Relaxed point defects in LaAlO3 (R-3c)

Each is one defect in a periodic cell, named by the atoms that it adds and removes. Nearby atoms may have rearranged, and its site needn't be the most stable one. Unless it was free, the lattice is the bulk crystal's, which may come from another functional.

One O vacancy (Al16La16O47, charge +2), relaxed in r2SCAN:
79
Lattice="-5.3682 3.0993 8.7397 -5.3682 -3.0993 -8.7397 0 -6.1987 8.7397" pbc="T T T"
La -5.457 -3.1 -5.466
Al -5.365 -6.184 -4.363
O -3.915 -2.508 -3.381
O -5.523 -4.666 -3.257
O -6.638 -2.207 -3.279
Al -5.366 -3.112 -2.197
La -5.391 -6.202 -1.094
O -4.091 -3.978 -1.093
O -6.778 -3.75 -1.086
La -8.056 -1.566 -1.142
O -5.238 -1.55 -1.092
La -2.69 -1.535 -1.047
Al -5.367 -9.284 0.007
Al -2.689 -4.641 0
O -5.521 -7.742 1.082
O -3.967 -5.526 1.093
O -6.648 -5.305 1.097
O -8.205 -3.142 1.074
La -5.344 -3.121 1.074
O -2.812 -3.103 1.095
O -1.267 -0.901 1.086
O -3.958 -0.674 1.079
O -6.681 -0.813 1.211
O -9.277 -0.593 1.189
Al -8.069 -1.703 2.079
Al -5.365 -6.213 2.175
Al -2.68 -1.556 2.178
O -4.034 -7.206 3.236
O -6.76 -6.863 3.288
La -8.054 -4.697 3.278
O -5.236 -4.654 3.278
La -2.684 -4.604 3.272
O -1.393 -2.425 3.271
O -6.81 -2.322 3.308
O -4.085 -2.228 3.268
O -9.399 -2.078 3.323
La -5.249 -0.001 3.276
O -2.59 0.006 3.268
Al -8.048 -7.742 4.373
Al -5.368 -3.089 4.375
Al -2.702 -7.597 4.475
O -6.684 0.797 5.329
O -6.657 -3.994 5.448
O -1.28 -4.002 5.447
O -8.182 -6.205 5.467
La -5.405 -6.165 5.488
O -2.832 -6.169 5.494
O -9.334 -3.777 5.453
O -3.961 -3.761 5.461
La -8.042 -1.611 5.539
O -5.482 -1.568 5.48
La -2.686 -1.563 5.485
O -3.961 0.666 5.464
Al -5.371 -0.015 6.539
Al -8.058 -4.657 6.55
Al -2.685 -4.638 6.561
O -6.781 -5.553 7.645
O -1.413 -5.539 7.647
O -9.46 -5.311 7.648
O -7.918 -3.094 7.64
La -5.338 -3.1 7.646
O -2.546 -3.093 7.638
O -4.096 -0.889 7.645
O -6.78 -0.637 7.649
O -5.239 1.561 7.629
O -4.097 -5.299 7.652
Al -2.685 -1.561 8.73
Al -5.372 -6.186 8.751
La -8.045 -4.581 9.749
O -5.484 -4.644 9.826
La -2.683 -4.632 9.804
O -3.963 -2.452 9.82
O -6.654 -2.213 9.836
La -5.406 -0.034 9.802
Al -5.368 -3.11 10.914
O -4.087 -3.964 12.027
O -6.811 -3.869 11.987
O -5.234 -1.532 11.998
La -5.342 -3.07 14.216

One O vacancy (Al16La16O47, charge +1, atomic moments summing to 0.4 μB), relaxed in r2SCAN:
79
Lattice="-5.3682 3.0993 8.7397 -5.3682 -3.0993 -8.7397 0 -6.1987 8.7397" pbc="T T T"
La -5.409 -3.101 -5.466
Al -5.366 -6.193 -4.368
O -5.526 -4.662 -3.263
O -3.938 -2.482 -3.339
O -6.64 -2.202 -3.276
Al -5.369 -3.106 -2.191
La -5.377 -6.2 -1.095
O -4.092 -3.986 -1.098
O -6.779 -3.737 -1.081
La -8.052 -1.557 -1.119
O -5.22 -1.545 -1.1
La -2.686 -1.545 -1.07
Al -5.368 -9.292 0.003
Al -2.687 -4.647 -0.003
O -5.525 -7.752 1.094
O -3.963 -5.547 1.081
O -6.644 -5.3 1.097
O -8.214 -3.128 1.088
La -5.353 -3.108 1.081
O -2.83 -3.106 1.1
O -6.663 -0.873 1.133
O -1.271 -0.912 1.078
O -3.958 -0.662 1.084
O -9.303 -0.625 1.144
Al -8.064 -1.644 2.119
Al -5.366 -6.204 2.177
Al -2.684 -1.549 2.183
O -4.062 -7.144 3.255
O -6.767 -6.844 3.292
La -8.052 -4.677 3.277
O -5.219 -4.645 3.27
La -2.685 -4.627 3.272
O -6.795 -2.389 3.284
O -1.402 -2.441 3.27
O -4.092 -2.202 3.28
O -9.43 -2.134 3.308
La -5.333 0 3.275
O -2.551 0.008 3.265
Al -2.695 -7.654 4.434
Al -5.367 -3.093 4.372
Al -2.683 1.549 4.368
O -6.649 -4.007 5.442
O -1.275 -4.016 5.442
O -6.662 0.857 5.405
O -8.199 -6.207 5.47
La -5.391 -6.182 5.474
O -2.845 -6.188 5.486
O -9.33 -3.764 5.459
O -3.958 -3.752 5.462
La -8.046 -1.574 5.492
O -5.512 -1.562 5.474
La -2.686 -1.554 5.469
O -3.959 0.648 5.455
Al -5.369 -0.007 6.547
Al -8.054 -4.65 6.553
Al -2.683 -4.642 6.557
O -6.778 -5.552 7.64
O -1.412 -5.546 7.644
O -7.901 -3.092 7.636
La -5.356 -3.101 7.644
O -2.528 -3.09 7.633
O -4.097 -0.897 7.643
O -5.218 1.56 7.632
O -9.459 -5.298 7.657
O -4.095 -5.286 7.659
O -6.777 -0.632 7.66
Al -5.369 -6.191 8.743
Al -2.684 -1.557 8.733
O -5.513 -4.654 9.839
La -8.045 -4.622 9.799
La -2.685 -4.643 9.82
O -3.96 -2.465 9.814
O -6.646 -2.204 9.837
La -5.391 -0.016 9.818
Al -5.366 -3.105 10.918
O -4.091 -3.981 12.02
O -6.793 -3.79 12.018
O -5.213 -1.535 11.997
La -5.352 -3.087 14.208

One La vacancy (Al16La15O48, charge -3), loosely relaxed in r2SCAN:
79
Lattice="-5.3682 3.0993 8.7397 -5.3682 -3.0993 -8.7397 0 -6.1987 8.7397" pbc="T T T"
Al -5.366 -3.1 -8.695
Al -5.361 -6.155 -4.391
Al -8.013 -1.577 -4.39
Al -2.724 -1.567 -4.39
O -5.502 -4.711 -3.197
O -3.913 -2.416 -3.209
O -6.694 -2.188 -3.203
Al -5.367 -3.1 -2.234
La -5.356 -6.201 -1.093
O -4.099 -3.996 -1.083
O -6.779 -3.741 -1.081
La -8.055 -1.556 -1.094
O -5.221 -1.543 -1.092
La -2.691 -1.545 -1.097
O -5.5 -7.699 1.02
O -1.325 -0.923 1.008
O -9.28 -0.694 1.012
O -3.94 -5.552 1.074
O -6.623 -5.289 1.094
O -8.199 -3.12 1.087
La -5.363 -3.1 1.091
O -2.852 -3.1 1.103
O -6.633 -0.925 1.091
O -3.963 -0.644 1.079
Al -5.36 -6.243 2.199
Al -8.092 -1.532 2.201
Al -2.646 -1.524 2.201
O -4.032 -6.985 3.276
O -6.809 -6.787 3.281
La -2.696 -4.67 3.275
La -8.066 -4.632 3.273
O -5.215 -4.631 3.26
O -6.773 -2.455 3.272
O -1.446 -2.507 3.276
O -9.4 -2.302 3.281
O -4.108 -2.191 3.276
O -7.839 0.006 3.268
La -5.34 0 3.277
O -2.658 0.005 3.268
Al -5.365 -3.099 4.375
La -5.367 -6.293 5.395
O -1.253 -4.023 5.449
La -8.132 -1.496 5.396
La -2.598 -1.503 5.392
O -8.214 -6.21 5.461
O -2.83 -6.192 5.479
O -6.614 -4.046 5.453
O -9.307 -3.758 5.467
O -3.931 -3.714 5.458
O -5.561 -1.559 5.47
O -3.964 0.634 5.466
O -6.631 0.914 5.451
Al -8.038 -4.655 6.555
Al -2.682 -4.636 6.555
Al -5.378 -0.007 6.556
O -6.792 -5.566 7.647
O -1.411 -5.547 7.637
O -9.462 -5.294 7.641
O -7.875 -3.091 7.634
La -5.367 -3.102 7.647
O -2.504 -3.092 7.635
O -4.11 -0.921 7.647
O -5.219 1.558 7.628
O -4.106 -5.268 7.653
O -6.793 -0.616 7.653
Al -5.377 -6.191 8.736
Al -2.682 -1.563 8.734
Al -8.04 -1.543 8.735
O -5.561 -4.654 9.837
O -3.932 -2.5 9.821
O -6.613 -2.164 9.828
La -8.131 -4.699 9.895
La -2.597 -4.692 9.898
La -5.365 0.096 9.895
Al -5.366 -3.1 10.914
O -4.106 -3.995 12.022
O -6.771 -3.733 12.027
O -5.213 -1.554 12.011
La -5.366 -3.098 14.197

One La vacancy (Al16La15O48, charge -2, atomic moments summing to 0.9 μB), loosely relaxed in r2SCAN:
79
Lattice="-5.3682 3.0993 8.7397 -5.3682 -3.0993 -8.7397 0 -6.1987 8.7397" pbc="T T T"
Al -5.363 -3.096 -8.696
Al -5.361 -6.165 -4.387
Al -8.01 -1.568 -4.386
Al -2.72 -1.569 -4.388
O -5.492 -4.701 -3.208
O -3.915 -2.412 -3.21
O -6.693 -2.197 -3.21
Al -5.364 -3.093 -2.234
La -5.353 -6.206 -1.092
O -4.097 -3.987 -1.083
O -6.776 -3.752 -1.083
La -8.052 -1.551 -1.093
O -5.231 -1.543 -1.094
La -2.688 -1.543 -1.105
O -5.493 -7.701 1.025
O -1.322 -0.911 1.02
O -9.288 -0.699 1.018
O -3.944 -5.552 1.073
O -6.626 -5.297 1.091
O -8.192 -3.118 1.089
La -5.364 -3.102 1.097
O -2.84 -3.099 1.104
O -6.637 -0.92 1.091
O -3.962 -0.649 1.08
Al -5.364 -6.24 2.199
Al -8.087 -1.526 2.197
Al -2.655 -1.53 2.197
O -4.027 -6.977 3.277
O -6.802 -6.801 3.281
La -2.699 -4.668 3.273
La -8.055 -4.643 3.27
O -5.223 -4.631 3.26
O -1.436 -2.492 3.275
O -6.774 -2.447 3.276
O -9.398 -2.304 3.279
O -4.105 -2.191 3.28
O -7.86 0.006 3.268
La -5.361 -0.006 3.273
O -2.658 0.008 3.269
Al -5.365 -3.098 4.378
La -5.371 -6.286 5.398
O -1.258 -4.014 5.446
La -8.116 -1.504 5.411
La -2.615 -1.513 5.408
O -6.632 0.906 5.448
O -8.209 -6.211 5.462
O -2.826 -6.193 5.477
O -6.618 -4.04 5.453
O -9.31 -3.762 5.462
O -3.934 -3.723 5.458
O -5.553 -1.559 5.471
O -3.966 0.638 5.462
Al -8.042 -4.654 6.552
Al -2.68 -4.635 6.554
Al -5.382 -0.013 6.556
O -6.785 -5.555 7.647
O -1.407 -5.538 7.643
O -9.455 -5.3 7.647
O -7.884 -3.09 7.634
La -5.368 -3.099 7.644
O -2.508 -3.092 7.633
O -4.105 -0.911 7.647
O -5.228 1.554 7.631
O -4.101 -5.274 7.654
O -6.792 -0.619 7.655
Al -5.374 -6.194 8.738
Al -2.685 -1.569 8.735
Al -8.039 -1.542 8.735
O -5.551 -4.655 9.837
O -3.937 -2.493 9.819
O -6.619 -2.171 9.829
La -8.117 -4.699 9.889
La -2.612 -4.68 9.886
La -5.364 0.081 9.881
Al -5.365 -3.099 10.91
O -4.102 -3.992 12.023
O -6.766 -3.737 12.029
O -5.216 -1.555 12.01
La -5.37 -3.099 14.207

One Al vacancy (Al15La16O48, charge -3), loosely relaxed in r2SCAN:
79
Lattice="-5.3682 3.0993 8.7397 -5.3682 -3.0993 -8.7397 0 -6.1987 8.7397" pbc="T T T"
La -5.37 -3.096 -5.666
O -5.541 -4.664 -3.255
O -3.947 -2.473 -3.28
O -6.636 -2.185 -3.269
Al -5.37 -3.1 -2.18
O -4.14 -4.062 -1.082
O -6.824 -3.668 -1.078
O -5.143 -1.544 -1.093
La -5.354 -6.369 -1.032
La -8.207 -1.477 -1.03
La -2.546 -1.458 -1.031
Al -2.685 -4.65 -0.001
Al -5.368 0 0
La -5.363 -3.102 1.046
O -3.907 -5.587 1.091
O -6.613 -5.237 1.1
O -8.241 -3.137 1.113
O -2.902 -3.126 1.121
O -6.59 -0.962 1.102
O -3.957 -0.607 1.096
O -5.534 -7.632 1.178
O -1.37 -0.989 1.164
O -9.205 -0.697 1.168
Al -5.352 -6.152 2.218
Al -8.02 -1.584 2.219
Al -2.732 -1.563 2.22
O -4.092 -7.121 3.285
O -6.785 -6.781 3.323
La -8.104 -4.683 3.261
La -2.637 -4.681 3.258
O -5.139 -4.628 3.269
O -6.813 -2.519 3.286
O -1.462 -2.484 3.32
O -9.493 -2.171 3.293
O -4.15 -2.123 3.29
O -7.85 -0.016 3.308
O -2.507 0.023 3.275
La -5.369 0.064 3.259
Al -5.368 -3.099 4.369
Al -8.051 1.549 4.369
Al -2.684 1.549 4.369
O -2.887 -6.183 5.43
O -6.588 -4.075 5.448
O -1.244 -4.029 5.443
O -9.271 -3.717 5.416
O -3.952 0.581 5.414
La -5.373 -6.264 5.475
O -8.23 -6.223 5.462
O -3.923 -3.682 5.451
O -5.598 -1.571 5.469
La -8.104 -1.516 5.479
La -2.633 -1.517 5.473
O -6.642 0.922 5.453
Al -8.005 -4.638 6.518
Al -2.716 -4.615 6.519
Al -5.384 -0.047 6.522
O -6.778 -5.594 7.641
O -1.532 -5.5 7.574
O -9.364 -5.208 7.578
O -4.145 -5.242 7.634
O -7.83 -3.076 7.618
O -2.491 -3.062 7.624
O -4.121 -0.964 7.636
O -6.828 -0.618 7.648
O -5.201 1.432 7.561
La -5.366 -3.101 7.692
Al -2.684 -1.551 8.74
La -8.18 -4.746 9.776
O -5.594 -4.656 9.831
La -2.537 -4.719 9.77
O -3.914 -2.53 9.817
O -6.597 -2.137 9.82
La -5.377 0.172 9.764
Al -5.366 -3.101 10.918
O -4.103 -4.014 12.01
O -6.789 -3.722 12.021
O -5.199 -1.535 11.993
Al -5.367 0 13.109
La -5.364 -3.105 14.412

One Al vacancy (Al15La16O48, charge -2, atomic moments summing to 0.9 μB), loosely relaxed in r2SCAN:
79
Lattice="-5.3682 3.0993 8.7397 -5.3682 -3.0993 -8.7397 0 -6.1987 8.7397" pbc="T T T"
La -5.366 -3.096 -5.648
O -5.542 -4.661 -3.26
O -3.951 -2.469 -3.283
O -6.64 -2.184 -3.275
Al -5.373 -3.097 -2.182
O -4.136 -4.051 -1.085
O -6.823 -3.677 -1.082
O -5.155 -1.541 -1.098
La -5.355 -6.347 -1.041
La -8.184 -1.481 -1.029
La -2.579 -1.468 -1.044
Al -2.684 -4.65 -0.001
Al -5.368 0 0
O -3.911 -5.586 1.085
O -6.614 -5.241 1.099
O -8.242 -3.131 1.11
La -5.366 -3.095 1.051
O -2.893 -3.125 1.119
O -6.601 -0.954 1.096
O -3.958 -0.618 1.093
O -5.538 -7.642 1.177
O -1.368 -0.972 1.17
O -9.214 -0.7 1.169
Al -5.343 -6.144 2.212
Al -8.016 -1.584 2.221
Al -2.74 -1.574 2.219
O -4.092 -7.114 3.283
O -6.782 -6.797 3.308
La -8.099 -4.67 3.26
La -2.639 -4.683 3.259
O -5.147 -4.63 3.269
O -6.81 -2.512 3.285
O -1.454 -2.482 3.31
O -9.491 -2.174 3.292
O -4.146 -2.132 3.293
O -7.863 -0.012 3.301
O -2.518 0.011 3.282
La -5.374 0.052 3.256
Al -5.368 -3.099 4.369
Al -8.052 1.549 4.369
Al -2.683 1.55 4.369
O -2.875 -6.188 5.437
O -6.59 -4.068 5.444
O -1.247 -4.024 5.445
O -9.281 -3.719 5.427
O -3.955 0.599 5.429
La -5.365 -6.252 5.481
O -8.219 -6.21 5.456
O -3.926 -3.689 5.451
O -5.59 -1.57 5.469
La -8.099 -1.519 5.476
La -2.639 -1.527 5.476
O -6.644 0.914 5.455
Al -7.996 -4.625 6.519
Al -2.72 -4.616 6.517
Al -5.392 -0.057 6.525
O -6.778 -5.582 7.645
O -1.523 -5.498 7.571
O -9.366 -5.229 7.57
O -4.135 -5.248 7.642
O -7.84 -3.074 7.62
O -2.492 -3.069 7.628
O -4.122 -0.961 7.638
O -5.198 1.442 7.562
La -5.369 -3.105 7.687
O -6.824 -0.614 7.654
Al -2.684 -1.55 8.739
La -8.155 -4.731 9.783
O -5.58 -4.659 9.836
La -2.553 -4.72 9.77
O -3.913 -2.525 9.819
O -6.599 -2.147 9.823
La -5.373 0.147 9.779
Al -5.363 -3.103 10.921
O -4.097 -4.016 12.015
O -6.785 -3.729 12.023
O -5.196 -1.539 11.999
Al -5.368 0 13.109
La -5.371 -3.102 14.39

One interstitial O atom (Al16La16O49, charge -2), loosely relaxed in r2SCAN:
81
Lattice="-5.3682 3.0993 8.7397 -5.3682 -3.0993 -8.7397 0 -6.1987 8.7397" pbc="T T T"
La -5.356 -3.055 -5.457
O -4.292 -2.311 -3.492
O -5.571 -4.648 -3.264
O -6.741 -2.184 -3.151
Al -5.39 -3.077 -2.191
O -4.05 -3.972 -1.15
La -5.38 -6.184 -1.07
La -8.11 -1.583 -1.122
O -6.697 -3.79 -0.994
O -5.238 -1.555 -1.048
La -2.752 -1.49 -0.953
Al -2.68 -4.637 0.01
O -4.07 -5.49 1.011
O -1.354 -0.86 1.034
O -6.733 -0.842 1.039
O -5.551 -7.735 1.1
O -8.213 -3.094 1.114
La -5.397 -3.089 1.093
O -2.888 -3.092 1.115
O -6.743 -5.332 1.183
O -9.419 -0.687 1.168
O -4.03 -0.671 1.17
Al -5.384 -6.189 2.2
Al -2.674 -1.553 2.219
Al -8.061 -1.535 2.198
O -4.056 -7.024 3.187
O -6.704 -2.426 3.183
O -1.335 -2.42 3.19
La -5.321 -0.03 3.217
La -2.714 -4.683 3.278
La -8.054 -4.65 3.285
O -5.235 -4.63 3.282
O -7.892 0.004 3.318
O -2.51 0.014 3.273
O -6.724 -6.871 3.365
O -9.392 -2.227 3.369
O -4.017 -2.227 3.379
Al -5.391 -3.087 4.384
Al -0.039 -3.073 4.363
Al -2.697 1.545 4.4
Al -7.91 1.468 4.512
O -5.966 1.238 4.898
O -6.767 -3.932 5.384
O -1.4 -3.945 5.379
O -8.228 -6.167 5.452
La -5.355 -6.244 5.454
O -2.801 -6.239 5.51
La -8.129 -1.625 5.468
O -5.567 -1.519 5.459
La -2.728 -1.525 5.511
O -3.817 0.571 5.53
O -9.459 -3.782 5.576
O -4.076 -3.798 5.56
O -7.495 0.398 6.093
Al -5.545 0.106 6.43
Al -8.048 -4.655 6.585
Al -2.704 -4.646 6.573
O -6.705 -5.524 7.552
O -1.342 -5.438 7.621
O -4.006 -0.868 7.621
O -5.29 1.576 7.6
O -9.394 -5.338 7.735
O -4.021 -5.34 7.738
O -7.912 -3.114 7.68
O -2.535 -3.091 7.664
La -5.384 -3.022 7.66
O -6.551 -0.803 7.898
Al -5.41 -6.177 8.733
Al -0.017 -6.186 8.743
Al -2.703 -1.54 8.753
O -5.541 -4.63 9.815
La -2.706 -4.627 9.849
O -4.047 -2.413 9.783
La -5.371 -0.013 9.806
La -8.063 -4.617 9.912
O -6.738 -2.208 9.926
Al -5.404 -3.089 10.936
O -4.012 -3.958 11.93
O -6.884 -3.644 11.924
O -5.19 -1.529 12.028
La -5.351 -2.955 14.218

One interstitial O atom (Al16La16O49, charge -1, atomic moments summing to 0.9 μB), loosely relaxed in r2SCAN:
81
Lattice="-5.3682 3.0993 8.7397 -5.3682 -3.0993 -8.7397 0 -6.1987 8.7397" pbc="T T T"
La -5.402 -3.096 -5.504
Al -8.047 -1.564 -4.325
O -4.393 -2.281 -3.572
O -5.579 -4.64 -3.28
O -6.747 -2.137 -3.103
Al -5.4 -3.065 -2.206
O -4.003 -3.932 -1.231
La -5.378 -6.176 -1.087
La -8.056 -1.555 -1.095
O -6.687 -3.796 -0.986
O -5.205 -1.55 -1.045
La -2.725 -1.493 -0.968
Al -2.687 -4.619 -0.015
O -4.095 -5.457 0.967
O -6.731 -0.85 1.03
O -1.357 -0.855 1.031
O -5.581 -7.718 1.064
O -8.237 -3.085 1.101
La -5.397 -3.088 1.102
O -2.884 -3.081 1.089
O -6.755 -5.307 1.217
O -4.037 -0.667 1.191
O -9.418 -0.65 1.195
Al -5.392 -6.18 2.179
Al -2.688 -1.55 2.212
Al -8.067 -1.529 2.195
O -4.014 -7.018 3.096
O -6.699 -2.413 3.19
O -1.332 -2.426 3.182
La -2.708 -4.662 3.28
La -8.06 -4.643 3.291
O -5.215 -4.643 3.299
O -7.898 0.018 3.283
La -5.362 -0.03 3.255
O -2.506 -0.001 3.287
O -6.712 -6.885 3.364
O -9.386 -2.24 3.368
O -4.013 -2.242 3.375
Al -2.806 -7.726 4.353
Al -5.383 -3.091 4.394
Al -0.025 -3.078 4.37
O -5.859 1.031 5.223
O -8.253 -6.159 5.449
O -2.922 -6.157 5.434
O -6.775 -3.94 5.377
O -1.401 -3.949 5.373
La -5.409 -6.205 5.47
La -8.081 -1.587 5.453
O -5.551 -1.558 5.491
La -2.683 -1.577 5.49
O -9.459 -3.763 5.581
O -4.08 -3.76 5.596
O -3.737 0.525 5.556
O -7.628 0.637 5.816
Al -2.716 -4.651 6.566
Al -8.068 -4.638 6.57
Al -5.28 -0.018 6.585
O -6.704 -5.508 7.562
O -1.339 -5.52 7.557
O -4.02 -0.932 7.636
O -9.386 -5.32 7.741
O -7.892 -3.092 7.666
La -5.384 -3.077 7.665
O -2.503 -3.116 7.69
O -5.178 1.533 7.694
O -4.019 -5.325 7.765
O -6.624 -0.707 7.793
Al -0.004 -6.193 8.736
Al -5.391 -6.184 8.752
Al -2.693 -1.555 8.769
O -5.563 -4.639 9.844
O -4.046 -2.437 9.803
La -5.377 -0.001 9.83
La -8.066 -4.63 9.851
La -2.705 -4.631 9.861
O -6.75 -2.216 9.935
Al -5.403 -3.106 10.961
O -4.045 -4.006 11.983
O -5.195 -1.547 12.042
O -6.791 -3.723 12.074
La -5.377 -2.978 14.211

One interstitial La atom (Al16La17O48, charge +3), loosely relaxed in r2SCAN:
81
Lattice="-5.3682 3.0993 8.7397 -5.3682 -3.0993 -8.7397 0 -6.1987 8.7397" pbc="T T T"
La -5.358 -3.127 -5.443
Al -5.363 -6.162 -4.385
Al -8.011 -1.597 -4.38
O -6.619 -2.329 -3.362
O -5.343 -4.654 -3.278
O -3.869 -2.319 -3.064
Al -5.472 -3.176 -2.226
La -1.775 -1.069 -1.818
La -5.363 -6.227 -1.092
O -6.836 -3.892 -1.145
La -8.046 -1.578 -1.078
O -5.606 -1.59 -1.065
O -4.223 -4.092 -0.981
La -3.585 -2.085 -0.343
O -1.487 -0.937 0.843
O -3.965 -5.673 1.091
O -6.679 -5.449 1.06
O -8.077 -3.152 1.14
O -9.482 -0.847 1.145
O -6.826 -0.751 1.081
O -5.487 -7.864 1.22
La -5.678 -3.28 1.31
O -2.819 -3.297 1.336
O -4.22 -0.821 1.322
Al -5.373 -6.274 2.21
Al -8.107 -1.544 2.213
Al -2.675 -1.562 2.335
O -5.303 -4.627 3.22
O -1.27 -2.282 3.233
O -2.56 0.054 3.171
O -6.766 -6.852 3.322
La -8.057 -4.676 3.286
La -2.703 -4.679 3.297
O -9.356 -2.347 3.33
O -6.688 -2.316 3.28
O -8.106 -0.016 3.29
La -5.362 -0.01 3.28
O -4.118 -7.05 3.359
O -3.974 -2.263 3.479
Al -5.369 -3.125 4.431
O -6.519 0.755 5.245
O -2.631 -6.087 5.28
O -6.746 -3.994 5.358
O -1.373 -3.811 5.407
O -3.903 0.555 5.415
La -5.372 -6.225 5.473
O -9.405 -3.913 5.473
O -4.096 -3.946 5.532
La -8.047 -1.563 5.472
La -2.667 -1.589 5.481
O -8.11 -6.279 5.55
O -5.481 -1.659 5.591
Al -2.693 -4.561 6.522
Al -5.258 -0.107 6.516
Al -8.007 -4.643 6.577
O -7.93 -3.034 7.542
O -5.072 1.627 7.517
O -6.638 -5.373 7.618
O -1.179 -5.251 7.596
O -2.733 -3.131 7.65
O -3.896 -5.646 7.687
La -5.354 -3.131 7.656
O -4.122 -0.837 7.733
O -6.859 -0.495 7.674
O -9.298 -5.31 7.795
Al -2.739 -1.605 8.732
Al -10.635 -6.152 8.8
Al -5.477 -6.157 8.78
Al -8.049 -1.704 8.782
O -6.626 -2.309 9.742
O -5.348 -4.665 9.813
La -2.687 -4.685 9.829
La -5.388 -0.02 9.832
La -8.034 -4.684 9.852
O -3.973 -2.406 9.869
Al -5.369 -3.121 10.872
O -6.771 -3.851 11.903
O -5.351 -1.547 11.989
O -4.061 -3.909 12.057
Al -8.068 -4.67 12.987
La -5.095 -2.939 13.965

One interstitial La atom (Al16La17O48, charge +2, atomic moments summing to 0.9 μB), loosely relaxed in r2SCAN:
81
Lattice="-5.3682 3.0993 8.7397 -5.3682 -3.0993 -8.7397 0 -6.1987 8.7397" pbc="T T T"
La -5.358 -3.13 -5.446
Al -5.363 -6.169 -4.385
Al -8.006 -1.6 -4.382
O -6.615 -2.331 -3.367
O -5.34 -4.649 -3.294
O -3.877 -2.316 -3.07
Al -5.471 -3.179 -2.226
La -1.768 -1.061 -1.824
O -6.841 -3.902 -1.161
La -5.366 -6.223 -1.093
La -8.051 -1.579 -1.077
O -5.626 -1.581 -1.078
O -4.223 -4.118 -1.001
La -3.581 -2.091 -0.346
O -1.483 -0.926 0.85
O -3.963 -5.673 1.095
O -6.681 -5.459 1.058
O -8.085 -3.141 1.125
O -6.831 -0.731 1.085
O -5.483 -7.864 1.219
O -9.482 -0.841 1.156
La -5.669 -3.276 1.321
O -2.807 -3.306 1.348
O -4.217 -0.794 1.334
Al -5.374 -6.275 2.21
Al -8.104 -1.548 2.213
Al -2.675 -1.564 2.326
O -5.291 -4.643 3.244
O -1.268 -2.281 3.232
O -2.552 0.046 3.178
O -6.766 -6.855 3.319
La -8.057 -4.668 3.281
La -2.687 -4.679 3.297
O -9.356 -2.356 3.326
O -6.692 -2.311 3.291
O -8.115 -0.021 3.292
La -5.367 -0.022 3.28
O -4.12 -7.062 3.352
O -3.969 -2.266 3.482
Al -5.37 -3.123 4.434
O -6.519 0.738 5.23
O -2.657 -6.072 5.261
O -6.748 -3.987 5.361
O -1.384 -3.792 5.414
O -3.9 0.556 5.416
O -8.091 -6.28 5.547
La -5.362 -6.227 5.478
O -9.406 -3.903 5.482
O -4.102 -3.931 5.545
La -2.664 -1.59 5.482
La -8.05 -1.55 5.477
O -5.477 -1.657 5.595
Al -2.695 -4.559 6.524
Al -5.263 -0.099 6.519
Al -8.008 -4.643 6.576
O -7.927 -3.039 7.548
O -5.052 1.613 7.537
O -6.638 -5.369 7.617
O -1.18 -5.226 7.613
O -3.897 -5.644 7.686
La -5.36 -3.136 7.661
O -2.745 -3.13 7.657
O -4.125 -0.846 7.729
O -6.853 -0.511 7.672
O -9.292 -5.314 7.798
Al -2.736 -1.602 8.735
Al -10.637 -6.155 8.799
Al -5.475 -6.156 8.779
Al -8.05 -1.699 8.78
O -6.625 -2.309 9.742
La -8.036 -4.685 9.847
O -5.349 -4.653 9.803
La -2.686 -4.689 9.826
La -5.396 -0.01 9.823
O -3.974 -2.395 9.875
Al -5.368 -3.119 10.873
O -6.775 -3.866 11.889
O -4.055 -3.928 12.042
O -5.357 -1.55 11.989
Al -8.068 -4.671 12.99
La -5.102 -2.957 13.973

One interstitial Al atom (Al17La16O48, charge +3), loosely relaxed in r2SCAN:
81
Lattice="-5.3682 3.0993 8.7397 -5.3682 -3.0993 -8.7397 0 -6.1987 8.7397" pbc="T T T"
La -5.39 -3.11 -5.497
Al -8.023 -1.548 -4.355
O -5.561 -4.557 -3.477
O -6.559 -2.076 -3.266
O -3.757 -2.535 -2.89
Al -5.574 -3.195 -2.278
O -6.941 -3.777 -1.235
La -5.436 -6.335 -1.083
O -4.334 -4.396 -1.105
Al -3.498 -2.962 -1.086
La -8.086 -1.551 -1.091
La -2.311 -0.93 -1.095
O -4.988 -1.841 -0.895
Al -5.298 -0.027 0.032
O -3 -2.984 0.712
O -6.602 -5.323 1.045
O -8.114 -3.07 1.034
O -5.347 -7.722 1.097
O -1.251 -0.755 1.112
O -9.274 -0.674 1.137
O -3.899 -0.502 1.146
La -5.487 -3.156 1.219
O -6.593 -0.843 1.16
O -3.844 -5.546 1.287
Al -2.714 -1.517 2.139
Al -5.331 -6.228 2.225
Al -8.037 -1.565 2.2
O -1.449 -2.537 3.09
O -6.799 -6.923 3.197
O -9.458 -2.31 3.226
O -4.107 -2.287 3.178
La -8.062 -4.682 3.282
O -5.303 -4.706 3.341
La -2.668 -4.678 3.318
O -6.789 -2.481 3.28
La -5.356 0.009 3.283
O -7.96 -0.062 3.392
O -2.555 -0.065 3.386
O -4.139 -7.18 3.459
Al -0.033 -3.09 4.337
Al -5.376 -3.101 4.368
Al -7.997 1.532 4.424
La -8.034 -1.686 5.349
O -8.137 -6.135 5.377
O -2.708 -6.111 5.443
O -3.992 -3.723 5.439
O -5.481 -1.484 5.401
La -2.763 -1.533 5.409
O -6.529 1.024 5.432
La -5.35 -6.15 5.455
O -6.646 -3.918 5.526
O -1.324 -3.844 5.459
O -9.357 -3.737 5.528
O -3.893 0.72 5.566
Al -2.714 -4.497 6.482
Al -5.41 0.041 6.529
Al -8.007 -4.683 6.585
O -7.148 -0.597 7.465
O -6.67 -5.716 7.586
O -9.363 -5.418 7.641
O -4.023 -5.363 7.589
O -1.267 -5.327 7.642
La -5.336 -3.142 7.657
O -2.674 -3.086 7.672
O -4.288 -0.902 7.712
O -5.295 1.569 7.721
O -7.841 -3.251 7.799
Al -2.725 -1.537 8.719
Al -10.575 -6.158 8.821
Al -8.009 -1.777 8.844
O -5.471 -4.569 9.736
O -6.558 -2.076 9.839
La -5.319 0.034 9.848
La -7.984 -4.716 9.899
La -2.693 -4.541 9.924
O -3.918 -2.373 9.925
Al -5.365 -3.084 10.92
O -6.813 -3.805 11.921
O -4.106 -4.037 12.019
O -5.262 -1.612 12.108
La -5.253 -3.056 14.116
